Relaxed structures: In0.4375Al0.1875Ga0.375P/In0.3125Ga0.6875As on In0.375Al0.625As(001)

Each layer is strained to the substrate's lattice, and an alloy is one quasirandom cell.

Bulk In0.4375Al0.1875Ga0.375P, strained in its (001) plane (3 Al, 6 Ga, 7 In and 16 P atoms), relaxed in r2SCAN+rVV10:
32
Lattice="8.235 0 0 0 8.235 0 0 0 10.8716" pbc="T T T"
In 4.136 4.066 0.648
Ga 8.213 4.065 0.65
In 4.137 0.055 0.652
In 8.215 0.052 0.657
P 1.946 4.017 2.011
P 6.286 4.003 2.042
P 2.059 0.1 2.129
P 6.174 0.107 2.162
Al 2.021 2.094 3.436
Al 6.206 2.092 3.449
In 2.02 6.14 3.447
In 6.211 6.136 3.455
P 4.123 2.177 4.668
P 8.221 2.061 4.778
P 4.114 6.071 4.868
P -0.001 6.179 4.976
In 4.135 0.057 6.141
Ga 4.131 4.07 6.129
Ga 8.224 4.071 6.143
Ga 8.221 0.051 6.157
P 2.061 4.009 7.377
P 6.179 4.102 7.447
P 1.95 0.106 7.483
P 6.287 0.007 7.552
Al 2.027 2.092 8.771
Ga 6.212 2.089 8.772
In 2.028 6.14 8.787
Ga 6.216 6.137 8.796
P 4.118 2.059 9.962
P 0 2.169 10.077
P 4.222 6.178 10.105
P 8.139 6.069 10.218

A superlattice of the two layers (5 Al, 24 As, 22 Ga, 21 In and 24 P atoms), relaxed in r2SCAN:
96
Lattice="8.235 0 0 0 8.235 0 0 0 33.5892" pbc="T T T"
In 0.028 0.017 0.682
In 4.092 0.015 0.745
Ga 0.032 4.084 0.696
In 4.096 4.093 0.747
P 6.304 4.015 2.05
P 1.938 4.028 2.117
P 2.044 0.088 2.229
P 6.194 0.094 2.162
Al 6.219 2.089 3.449
Al 2.018 2.091 3.5
In 2.015 6.14 3.535
In 6.226 6.137 3.479
P 4.142 2.175 4.683
P 8.211 2.06 4.807
P 4.135 6.07 4.899
P 8.222 6.179 5.024
Ga 4.144 4.066 6.143
In 4.146 0.06 6.156
Ga 8.216 0.053 6.18
Ga 8.219 4.067 6.166
P 2.063 4.006 7.38
P 1.953 0.105 7.484
P 6.184 4.098 7.461
P 6.29 0.006 7.564
Al 2.025 2.089 8.764
Ga 6.219 2.086 8.765
In 2.024 6.139 8.783
Ga 6.221 6.135 8.795
P 4.123 2.057 9.924
P 8.233 2.165 10.07
P 4.225 6.179 10.081
P 8.137 6.072 10.22
In 4.145 0.062 11.477
In 8.205 0.058 11.531
In 4.142 4.059 11.467
Ga 8.202 4.059 11.506
P 1.965 4.005 12.816
P 2.083 0.113 12.948
P 6.262 3.995 12.888
P 6.147 0.117 13.019
Al 2.056 2.102 14.249
In 2.056 6.134 14.211
Al 6.171 2.1 14.31
In 6.169 6.132 14.285
P 0.015 2.073 15.519
P 4.095 2.193 15.578
P 4.079 6.063 15.72
P 0.027 6.177 15.675
In 4.079 0.036 17.006
Ga 4.079 4.104 17.05
In 0.036 0.044 17.05
In 0.031 4.086 17.07
As 6.073 4.182 18.47
As 6.164 8.174 18.538
As 2.152 4.095 18.596
As 2.07 0.03 18.665
Ga 6.154 6.163 19.903
Ga 2.082 2.076 20.025
In 6.154 2.078 19.994
Ga 2.074 6.167 19.963
As 4.141 6.178 21.326
As 8.206 6.164 21.3
As 0.084 2.069 21.446
As 4.032 2.06 21.483
Ga 4.12 4.162 22.748
Ga 8.228 4.157 22.741
Ga 8.229 8.194 22.745
Ga 4.12 8.192 22.75
As 6.159 0.001 24.145
As 6.171 4.121 24.125
As 2.058 4.223 24.066
As 2.069 8.132 24.085
In 2.079 2.071 25.533
Ga 6.152 2.075 25.53
Ga 2.073 6.165 25.508
Ga 6.156 6.166 25.509
As 0.007 6.176 26.81
As 8.132 2.051 26.943
As 4.102 6.102 26.907
As 4.214 2.143 27.043
In 0.001 4.163 28.438
Ga 4.12 4.172 28.429
In 0.001 8.18 28.449
In 4.118 8.19 28.484
As 2.154 4.134 29.925
As 6.08 4.249 29.886
As 6.196 8.097 30.026
As 2.04 8.223 30.062
Ga 2.064 2.101 31.338
In 6.175 2.096 31.34
Ga 2.063 6.137 31.391
Ga 6.175 6.127 31.441
As 4.018 2.057 32.76
As 0.101 2.166 32.787
As 0.016 6.058 32.808
As 4.105 6.168 32.774
